Relaxed structures from a DFT study of the aqueous cleavage of the Si-O bond of Si(OH)3-OPO(OH)2 (a cluster model of phosphosilicate glass) by H3PO4; 3 further explicit waters

They can include metastable forms and fragments. Learned potentials proposed many of the starting structures.

The reactants' complex (14 H, 14 O, 2 P and 1 Si atoms, singlet), relaxed in B3LYP-D4 in a continuum of water:
31
pbc="F F F"
O -1.364 -1.347 2.894
P -0.669 -0.324 1.954
O -1.803 0.584 1.381
O 0.419 0.4 2.668
O -0.07 -1.122 0.736
Si -0.221 -1.743 -0.781
O 1.292 -1.934 -1.376
O -0.979 -3.172 -0.557
O -1.027 -0.748 -1.752
O -1.291 1.706 -0.848
P -0.22 2.742 -1.119
O 0.839 2.176 -2.158
O -0.945 3.89 -1.95
O 0.473 3.308 0.094
O 2.622 0.508 -1.023
O -2.646 -3.221 1.71
O 2.069 1.747 1.245
H -1.586 1.117 0.53
H 1.428 2.449 0.806
H 1.837 -2.675 -1.062
H -1.18 -3.752 -1.308
H -1.142 0.213 -1.497
H 2.304 -0.411 -1.173
H 1.522 1.558 -1.77
H -0.394 4.671 -2.133
H -1.911 -2.096 2.445
H 3.531 0.542 -1.361
H -2.59 -4.056 2.202
H -2.124 -3.363 0.89
H 1.461 1.177 1.841
H 2.364 1.175 0.472

The products' complex (14 H, 14 O, 2 P and 1 Si atoms, singlet), relaxed in B3LYP-D4 in a continuum of water:
31
pbc="F F F"
O -2.415 -1.195 2.09
P -1.073 -0.562 2.659
O -0.943 0.863 2.135
O -1.35 -0.546 4.23
O 0.113 -1.449 2.451
Si 1.048 -1.197 -1.124
O -0.38 -1.9 -1.516
O 1.595 -1.6 0.331
O 2.227 -1.441 -2.231
O 1.132 1.698 0.83
P 0.839 1.854 -0.699
O -0.388 2.646 -1
O 2.113 2.479 -1.321
O 0.693 0.4 -1.287
O 3.832 0.891 -2.328
O -2.729 -0.798 -0.555
O -2.421 1.667 0.228
H 0.346 1.364 1.39
H -2.068 0.049 4.508
H -0.47 -2.865 -1.461
H 1.002 -1.541 1.146
H 3.405 0.007 -2.368
H -2.625 0.78 -0.215
H -1.693 2.116 -0.336
H 2.835 1.842 -1.702
H 4.609 0.776 -1.758
H 2.689 -2.293 -2.275
H -3.513 -1.138 -1.015
H -2.553 -1.1 1.107
H -1.942 -1.192 -0.999
H -1.914 1.386 1.082

An intermediate (14 H, 14 O, 2 P and 1 Si atoms, singlet), relaxed in B3LYP-D4 in a continuum of water:
31
pbc="F F F"
O -2.761 -0.388 0.055
P -1.984 0.777 -0.462
O -1.722 1.872 0.636
O -2.698 1.522 -1.624
O -0.607 0.322 -1.023
Si 1.057 0.405 -0.775
O 1.22 1.391 -2.184
O 1.743 1.54 0.221
O 1.92 -0.896 -1.378
O 1.035 -3.057 1.579
P 0.119 -1.825 1.424
O -0.306 -1.473 2.883
O -1.124 -2.3 0.609
O 0.803 -0.638 0.788
O -1.26 0.965 3.098
O -0.976 2.581 -3.171
O 2.662 -3.258 -0.322
H -1.545 1.532 1.563
H -2.046 2.002 -2.274
H 2.068 1.847 -2.28
H 1.82 1.271 1.148
H 2.23 -0.754 -2.285
H 1.719 -3.211 0.797
H -0.692 -0.547 3.004
H -1.825 -1.586 0.396
H -0.623 1.536 3.56
H -2.074 1.005 3.629
H -0.902 3.54 -3.05
H -0.119 2.198 -2.828
H 2.442 -2.407 -0.787
H 2.427 -3.966 -0.943

An intermediate (14 H, 14 O, 2 P and 1 Si atoms, singlet), relaxed in B3LYP-D4 in a continuum of water:
31
pbc="F F F"
O -2.802 -0.209 0.159
P -1.971 1.015 -0.342
O -1.533 1.867 0.903
O -2.703 1.852 -1.323
O -0.669 0.412 -0.968
Si 0.974 0.222 -0.773
O 1.123 1.251 -2.415
O 1.881 1.421 -0.094
O 1.63 -1.052 -1.604
O 1.036 -3.074 1.512
P 0.123 -1.812 1.453
O 0.063 -1.401 2.971
O -1.232 -2.08 0.873
O 0.882 -0.682 0.713
O -1.489 0.734 3.295
O -0.91 2.601 -3.242
O 2.427 -3.436 -0.599
H -1.502 1.41 1.798
H -1.632 2.411 -2.591
H 1.919 1.802 -2.499
H 2.105 1.274 0.837
H 1.808 -0.899 -2.544
H 1.611 -3.26 0.677
H -0.534 -0.618 3.154
H -2.217 -0.994 0.479
H -1.159 1.355 3.966
H -2.392 0.507 3.575
H -0.765 3.559 -3.194
H 0.324 1.814 -2.726
H 2.227 -2.573 -1.041
H 3.379 -3.417 -0.411
